Relaxed structures: Rb2SnCl6

A uniaxial stress strained Rb2SnCl6 along [001]. Positive strain is tensile. Indices refer to the conventional cell of the ordered crystal (Fm-3m). The atoms and the rest of the lattice relaxed, so that the only stress is the imposed one.

Rb2SnCl6 (Fm-3m), relaxed in r2SCAN+D3(BJ):
{"group": "Fm-3m", "cell": {"a": 10.054}, "sites": [["Cl", "24e", 0, 0, 0.243], ["Rb", "8c", 0.25, 0.25, 0.25], ["Sn", "4a", 0, 0, 0]]}

Rb2SnCl6 (Fm-3m), -2% uniaxial strain along [001], relaxed in r2SCAN:
{"group": "I4/mmm", "cell": {"a": 7.248, "c": 9.976}, "sites": [["Cl", "4e", 0, 0, 0.2446], ["Cl", "8h", 0.2391, 0.2391, 0], ["Rb", "4d", 0, 0.5, 0.25], ["Sn", "2a", 0, 0, 0]]}

Rb2SnCl6 (Fm-3m), -2% uniaxial strain along [001], relaxed in PBEsol:
{"group": "I4/mmm", "cell": {"a": 7.195, "c": 9.901}, "sites": [["Cl", "4e", 0, 0, 0.2462], ["Cl", "8h", 0.2406, 0.2406, 0], ["Rb", "4d", 0, 0.5, 0.25], ["Sn", "2a", 0, 0, 0]]}

Rb2SnCl6 (Fm-3m), -2% uniaxial strain along [001], relaxed in r2SCAN+D3(BJ):
{"group": "I4/mmm", "cell": {"a": 7.162, "c": 9.853}, "sites": [["Cl", "4e", 0, 0, 0.2471], ["Cl", "8h", 0.2415, 0.2415, 0], ["Rb", "4d", 0, 0.5, 0.25], ["Sn", "2a", 0, 0, 0]]}

Rb2SnCl6 (Fm-3m), -1% uniaxial strain along [001], relaxed in r2SCAN:
{"group": "I4/mmm", "cell": {"a": 7.221, "c": 10.078}, "sites": [["Cl", "4e", 0, 0, 0.2425], ["Cl", "8h", 0.2398, 0.2398, 0], ["Rb", "4d", 0, 0.5, 0.25], ["Sn", "2a", 0, 0, 0]]}

Rb2SnCl6 (Fm-3m), -1% uniaxial strain along [001], relaxed in PBEsol:
{"group": "I4/mmm", "cell": {"a": 7.169, "c": 10.002}, "sites": [["Cl", "4e", 0, 0, 0.2441], ["Cl", "8h", 0.2414, 0.2414, 0], ["Rb", "4d", 0, 0.5, 0.25], ["Sn", "2a", 0, 0, 0]]}

Rb2SnCl6 (Fm-3m), -1% uniaxial strain along [001], relaxed in r2SCAN+D3(BJ):
{"group": "I4/mmm", "cell": {"a": 7.136, "c": 9.954}, "sites": [["Cl", "4e", 0, 0, 0.2451], ["Cl", "8h", 0.2423, 0.2423, 0], ["Rb", "4d", 0, 0.5, 0.25], ["Sn", "2a", 0, 0, 0]]}

Rb2SnCl6 (Fm-3m), +1% uniaxial strain along [001], relaxed in r2SCAN:
{"group": "I4/mmm", "cell": {"a": 7.175, "c": 10.281}, "sites": [["Cl", "4e", 0, 0, 0.2385], ["Cl", "8h", 0.2411, 0.2411, 0], ["Rb", "4d", 0, 0.5, 0.25], ["Sn", "2a", 0, 0, 0]]}

Rb2SnCl6 (Fm-3m), +1% uniaxial strain along [001], relaxed in PBEsol:
{"group": "I4/mmm", "cell": {"a": 7.122, "c": 10.204}, "sites": [["Cl", "4e", 0, 0, 0.24], ["Cl", "8h", 0.2427, 0.2427, 0], ["Rb", "4d", 0, 0.5, 0.25], ["Sn", "2a", 0, 0, 0]]}

Rb2SnCl6 (Fm-3m), +1% uniaxial strain along [001], relaxed in r2SCAN+D3(BJ):
{"group": "I4/mmm", "cell": {"a": 7.087, "c": 10.155}, "sites": [["Cl", "4e", 0, 0, 0.2411], ["Cl", "8h", 0.2437, 0.2437, 0], ["Rb", "4d", 0, 0.5, 0.25], ["Sn", "2a", 0, 0, 0]]}

Rb2SnCl6 (Fm-3m), +2% uniaxial strain along [001], relaxed in r2SCAN:
{"group": "I4/mmm", "cell": {"a": 7.154, "c": 10.383}, "sites": [["Cl", "4e", 0, 0, 0.2366], ["Cl", "8h", 0.2416, 0.2416, 0], ["Rb", "4d", 0, 0.5, 0.25], ["Sn", "2a", 0, 0, 0]]}

Rb2SnCl6 (Fm-3m), +2% uniaxial strain along [001], relaxed in PBEsol:
{"group": "I4/mmm", "cell": {"a": 7.102, "c": 10.305}, "sites": [["Cl", "4e", 0, 0, 0.2381], ["Cl", "8h", 0.2432, 0.2432, 0], ["Rb", "4d", 0, 0.5, 0.25], ["Sn", "2a", 0, 0, 0]]}

Rb2SnCl6 (Fm-3m), +2% uniaxial strain along [001], relaxed in r2SCAN+D3(BJ):
{"group": "I4/mmm", "cell": {"a": 7.066, "c": 10.256}, "sites": [["Cl", "4e", 0, 0, 0.2391], ["Cl", "8h", 0.2442, 0.2442, 0], ["Rb", "4d", 0, 0.5, 0.25], ["Sn", "2a", 0, 0, 0]]}

Rb2SnCl6 (Fm-3m), +2% uniaxial strain along [001], other dimensions held, relaxed in r2SCAN:
{"group": "I4/mmm", "cell": {"a": 7.198, "c": 10.383}, "sites": [["Cl", "4e", 0, 0, 0.2365], ["Cl", "8h", 0.2404, 0.2404, 0], ["Rb", "4d", 0, 0.5, 0.25], ["Sn", "2a", 0, 0, 0]]}

Rb2SnCl6 (Fm-3m), +2% uniaxial strain along [001], other dimensions held, relaxed in PBEsol:
{"group": "I4/mmm", "cell": {"a": 7.144, "c": 10.305}, "sites": [["Cl", "4e", 0, 0, 0.238], ["Cl", "8h", 0.242, 0.242, 0], ["Rb", "4d", 0, 0.5, 0.25], ["Sn", "2a", 0, 0, 0]]}

Rb2SnCl6 (Fm-3m), +2% uniaxial strain along [001], other dimensions held, relaxed in r2SCAN+D3(BJ):
{"group": "I4/mmm", "cell": {"a": 7.11, "c": 10.256}, "sites": [["Cl", "4e", 0, 0, 0.2391], ["Cl", "8h", 0.243, 0.243, 0], ["Rb", "4d", 0, 0.5, 0.25], ["Sn", "2a", 0, 0, 0]]}
